Relaxed surfaces of Mn3GaN (Pm-3m)

Miller indices refer to the conventional cell with roughly a = 3.9 Å. A slab's termination, or an adsorbate's site, needn't be the most stable one. Unless it was free, the lattice is the bulk crystal's, which may come from another functional.

A (100) slab (3 Ga, 9 Mn and 3 N atoms, net moment 11.2 μB), relaxed in r2SCAN with the first 5 atoms held:
15
Lattice="3.9934 0 0 0 3.9934 0 0 0 24.2636" pbc="T T F"
Ga 0 0 11.133
Mn 1.997 1.997 11.133
Mn 1.997 0 13.13
Mn 0 1.997 13.13
N 1.997 1.997 13.13
Mn 1.997 1.997 7.053
Ga 0 0 7.164
Mn 0 1.997 9.118
N 1.997 1.997 9.136
Mn 1.997 0 9.168
Ga 0 0 15.102
Mn 1.997 1.997 15.116
Mn 1.997 0 16.964
N 1.997 1.997 17.124
Mn 0 1.997 17.171

A (310) slab (18 Ga, 54 Mn and 18 N atoms, net moment 65.8 μB), relaxed in r2SCAN:
90
Lattice="7.9869 0 0 0 12.6283 0 0 0 25.6455" pbc="T T F"
Mn 1.997 0.642 7.378
Mn 5.99 6.249 7.372
N 5.99 11.237 7.812
N 1.997 11.328 7.753
Ga 0.08 4.962 7.91
Ga 3.914 4.962 7.91
Mn 4.032 11.402 7.875
Mn 7.949 11.402 7.875
Mn 1.997 9.415 8.295
Mn 1.997 3.198 8.419
Mn 5.99 3.397 8.383
Mn 5.99 9.437 8.423
Ga 4.012 1.415 8.877
Ga 7.969 1.415 8.877
Mn 0.017 7.505 9.044
Mn 3.976 7.505 9.044
N 5.99 7.508 8.968
N 1.997 7.604 9.065
Mn 5.99 12.165 9.497
Mn 1.997 5.684 9.571
Mn 1.997 11.828 9.708
Mn 5.99 5.721 9.986
Ga -0.001 10.038 10.285
Ga 3.994 10.038 10.285
Mn 0.007 3.809 10.419
N 1.997 3.823 10.364
Mn 3.986 3.809 10.419
N 5.99 3.825 10.394
Mn 1.997 1.88 10.854
Mn 5.99 1.911 10.874
Mn 1.997 8.205 10.946
Mn 5.99 8.238 10.906
N 5.99 0.007 11.465
N 1.997 12.616 11.495
Mn 4 12.618 11.47
Mn 7.98 12.618 11.47
Ga 0.013 6.319 11.626
Ga 3.98 6.319 11.626
Mn 5.99 10.726 12.098
Mn 5.99 4.321 12.309
Mn 1.997 4.445 12.255
Mn 1.997 10.749 12.27
Ga 0 2.526 12.823
Ga 3.993 2.526 12.823
Mn 0 8.84 12.823
N 1.997 8.834 12.84
Mn 3.993 8.84 12.823
N 5.99 8.846 12.806
Mn 1.997 0.73 13.336
Mn 5.99 0.607 13.39
Mn 5.99 6.931 13.376
Mn 1.997 6.954 13.547
Ga 4.007 11.361 14.02
Ga 7.974 11.361 14.02
N 1.997 5.044 14.181
Mn 0.006 5.062 14.175
Mn 3.987 5.062 14.175
N 5.99 5.064 14.15
Mn 1.997 9.442 14.739
Mn 5.99 9.475 14.699
Mn 1.997 3.141 14.771
Mn 5.99 3.171 14.791
Mn 4.001 1.242 15.226
Mn 7.98 1.242 15.226
N 1.997 1.226 15.252
N 5.99 1.229 15.281
Ga 0.001 7.642 15.36
Ga 3.993 7.642 15.36
Mn 1.997 11.958 15.66
Mn 5.99 5.852 15.938
Mn 1.997 5.515 16.148
Mn 5.99 11.996 16.074
N 5.99 10.076 16.581
Mn 4.011 10.174 16.601
Mn 7.97 10.174 16.601
N 1.997 10.172 16.677
Ga 0.018 3.636 16.769
Ga 3.975 3.636 16.769
Mn 5.99 1.853 17.227
Mn 1.997 8.243 17.222
Mn 1.997 1.654 17.262
Mn 5.99 8.265 17.351
Ga 4.073 0.089 17.736
Ga 7.907 0.089 17.736
Mn 0.038 6.278 17.77
Mn 3.955 6.278 17.77
N 1.997 6.443 17.834
N 5.99 6.351 17.892
Mn 5.99 4.409 18.268
Mn 1.997 11.431 18.273
